Relaxed point defects in NiIr2Si (Pnma)

Each is one defect in a periodic cell, named by the atoms that it adds and removes. Nearby atoms may have rearranged, and its site needn't be the most stable one. Unless it was free, the lattice is the bulk crystal's, which may come from another functional.

One interstitial Cu atom (CuIr8Ni4Si4, net moment 1.6 μB), relaxed in r2SCAN with the lattice free:
17
Lattice="0.006 0 5.3763 5.2725 0 0.0058 0 7.797 0" pbc="T T T"
Si 2.203 2.029 0.677
Ir 3.554 4.127 0.875
Ir 3.554 7.728 0.875
Ir 0.931 0.147 1.617
Ir 0.931 3.911 1.617
Cu 4.294 2.029 2.038
Si 4.897 5.928 2.111
Ni 2.427 5.928 2.49
Si 1.024 2.029 3.12
Ir 4.302 4.173 3.606
Ir 4.302 7.682 3.606
Ni 3.073 2.029 4.051
Ir 1.593 0.002 4.341
Ir 1.594 4.056 4.341
Si 2.991 5.928 4.777
Ni 5.271 2.029 5.167
Ni 0.074 5.928 5.269
